Relaxed surfaces of ZrGeRu2 (Fm-3m)

Miller indices refer to the conventional cell with roughly a = 6.2 Å. A slab's termination, or an adsorbate's site, needn't be the most stable one. Unless it was free, the lattice is the bulk crystal's, which may come from another functional.

A (110) slab (7 Ge, 14 Ru and 7 Zr atoms), relaxed in r2SCAN+rVV10:
28
Lattice="4.4035 0 0 0 6.2274 0 0 0 28.2104" pbc="T T F"
Zr 0 0 7.392
Ge 0 3.114 7.481
Ru 2.202 1.637 7.632
Ru 2.202 4.59 7.632
Ge 2.202 0 9.636
Ru 0 1.518 9.67
Zr 2.202 3.114 9.738
Ru 0 4.709 9.67
Zr 0 0 11.885
Ru 2.202 1.549 11.919
Ge 0 3.114 11.905
Ru 2.202 4.678 11.919
Ge 2.202 0 14.105
Ru 0 1.555 14.105
Zr 2.202 3.114 14.105
Ru 0 4.673 14.105
Zr 0 0 16.325
Ru 2.202 1.549 16.291
Ge 0 3.114 16.305
Ru 2.202 4.678 16.291
Ru 0 1.518 18.54
Zr 2.202 3.114 18.472
Ru 0 4.709 18.54
Ge 2.202 0 18.575
Ru 2.202 1.637 20.579
Ru 2.202 4.59 20.579
Ge 0 3.114 20.73
Zr 0 0 20.819

A (331) slab (16 Ge, 32 Ru and 16 Zr atoms), relaxed in r2SCAN+rVV10:
64
Lattice="8.8069 0 0 2.2017 9.5971 0 0 0 26.4294" pbc="T T F"
Ge 4.384 2.926 7.72
Ru 2.359 1.42 8.07
Ru 6.438 1.457 8.057
Zr 2.181 9.434 8.216
Zr 6.62 9.462 8.171
Ru 4.384 7.947 8.755
Ru 8.824 7.964 8.762
Ge 2.232 6.524 8.91
Ge 6.572 6.537 8.899
Ru 4.401 5.076 9.289
Ru 8.806 5.268 9.385
Zr 2.126 3.585 9.48
Zr 6.675 3.59 9.476
Ru 8.809 1.927 9.945
Ru 4.402 2.001 10.046
Ge 2.215 0.478 10.361
Ge 6.593 0.499 10.356
Ru 2.203 8.601 10.708
Ru 6.602 8.614 10.719
Zr 4.403 7.051 11.123
Zr 8.805 7.084 11.158
Ru 2.204 5.528 11.442
Ru 6.6 5.533 11.441
Ge 4.409 4.031 11.717
Ge 8.8 4.025 11.714
Ru 2.194 2.55 12.07
Ru 6.61 2.558 12.076
Zr 4.4 1.052 12.521
Zr 8.808 1.052 12.483
Ru 4.398 9.12 12.842
Ru 8.811 9.145 12.85
Ge 2.215 7.573 13.217
Ge 6.592 7.58 13.212
Ru 4.408 6.033 13.587
Ru 8.803 6.009 13.58
Zr 2.205 4.504 13.908
Zr 6.604 4.504 13.947
Ru 4.411 3.006 14.36
Ru 8.802 2.999 14.353
Ge 2.196 1.525 14.713
Ge 6.612 1.531 14.715
Ru 0.005 0.023 14.989
Ru 4.401 0.029 14.987
Zr 4.404 8.102 15.307
Zr 8.809 8.07 15.271
Ru 2.205 6.54 15.71
Ru 6.604 6.552 15.722
Ge 4.39 5.078 16.068
Ge 8.819 5.057 16.074
Ru 2.203 3.555 16.383
Ru 6.603 3.629 16.484
Zr 4.48 1.971 16.949
Ru 6.606 0.289 17.044
Zr 8.737 1.966 16.953
Ru 2.205 0.48 17.14
Ge 2.235 8.617 17.53
Ge 6.575 8.629 17.52
Ru 4.423 7.207 17.674
Ru 8.79 7.19 17.667
Zr 6.626 5.719 18.214
Zr 2.187 5.692 18.259
Ru 4.246 4.136 18.359
Ru 8.974 4.1 18.372
Ge 2.221 2.63 18.71

A (100) slab (10 Ge, 20 Ru and 10 Zr atoms), relaxed in r2SCAN+rVV10:
40
Lattice="6.2274 0 0 0 6.2274 0 0 0 30.5686" pbc="T T F"
Ru 1.557 1.557 7.782
Ru 1.557 4.671 7.782
Zr 6.148 0 8.93
Zr 3.193 3.114 8.93
Ge 3.049 0 9.114
Ge 0.065 3.114 9.114
Ru 1.557 1.557 10.603
Ru 4.671 1.557 10.587
Ru 1.557 4.671 10.603
Ru 4.671 4.671 10.587
Zr 3.115 0 12.169
Ge 6.223 0 12.156
Ge 3.119 3.114 12.156
Zr 6.226 3.114 12.169
Ru 1.557 1.557 13.726
Ru 4.671 1.557 13.728
Ru 1.557 4.671 13.726
Ru 4.671 4.671 13.728
Zr 0 0 15.284
Ge 3.111 0 15.284
Ge 0.002 3.114 15.284
Zr 3.113 3.114 15.284
Ru 1.557 1.557 16.842
Ru 4.671 1.557 16.841
Ru 1.557 4.671 16.842
Ru 4.671 4.671 16.841
Zr 3.115 0 18.4
Ge 6.223 0 18.413
Ge 3.119 3.114 18.413
Zr 6.226 3.114 18.4
Ru 1.557 1.557 19.965
Ru 4.671 1.557 19.981
Ru 1.557 4.671 19.965
Ru 4.671 4.671 19.981
Ge 3.049 0 21.454
Ge 0.065 3.114 21.454
Zr 6.148 0 21.638
Zr 3.193 3.114 21.638
Ru 1.557 1.557 22.786
Ru 1.557 4.671 22.786

A (210) slab (16 Ge, 32 Ru and 16 Zr atoms), relaxed in r2SCAN+rVV10:
64
Lattice="6.2274 0 0 0 13.925 0 0 0 26.14" pbc="T T F"
Zr 0 13.837 7.558
Ge 3.114 13.731 7.664
Ru 1.552 4.823 8.406
Ru 4.676 4.823 8.406
Ru 1.58 11.868 8.376
Ru 4.647 11.868 8.376
Zr 3.114 2.824 8.692
Zr 0 9.638 8.801
Ge 0 2.856 8.909
Ge 3.114 9.765 8.87
Ru 1.531 0.732 9.537
Ru 4.697 0.732 9.537
Ru 1.673 7.716 9.641
Ru 4.555 7.716 9.641
Zr 0 5.643 10.244
Ge 3.114 5.574 10.259
Ge 0 12.512 10.298
Zr 3.114 12.541 10.373
Ru 1.587 3.457 10.936
Ru 4.641 3.457 10.936
Ru 1.516 10.422 10.97
Ru 4.711 10.422 10.97
Ge 0 8.339 11.613
Zr 0 1.404 11.659
Ge 3.114 1.413 11.663
Zr 3.114 8.371 11.702
Ru 1.56 6.258 12.369
Ru 4.668 6.258 12.369
Ru 1.546 13.235 12.407
Ru 4.682 13.235 12.407
Ge 0 4.19 13.027
Zr 3.114 4.191 13.05
Zr 0 11.127 13.09
Ge 3.114 11.127 13.113
Ru 1.568 2.082 13.733
Ru 4.659 2.082 13.733
Ru 1.554 9.059 13.771
Ru 4.674 9.059 13.771
Zr 0 6.946 14.438
Ge 3.114 6.978 14.527
Ge 0 13.905 14.477
Zr 3.114 13.913 14.481
Ru 1.598 4.895 15.17
Ru 4.63 4.895 15.17
Ru 1.527 11.86 15.204
Ru 4.7 11.86 15.204
Zr 0 2.777 15.767
Ge 3.114 2.806 15.842
Ge 0 9.744 15.881
Zr 3.114 9.675 15.896
Ru 1.441 7.601 16.499
Ru 4.786 7.601 16.499
Ru 1.583 0.66 16.603
Ru 4.645 0.66 16.603
Ge 3.114 12.462 17.231
Ge 0 5.553 17.27
Zr 3.114 5.68 17.339
Zr 0 12.493 17.448
Ru 1.562 10.495 17.734
Ru 4.665 10.495 17.734
Ru 1.533 3.45 17.764
Ru 4.694 3.45 17.764
Ge 0 1.587 18.476
Zr 3.114 1.481 18.582
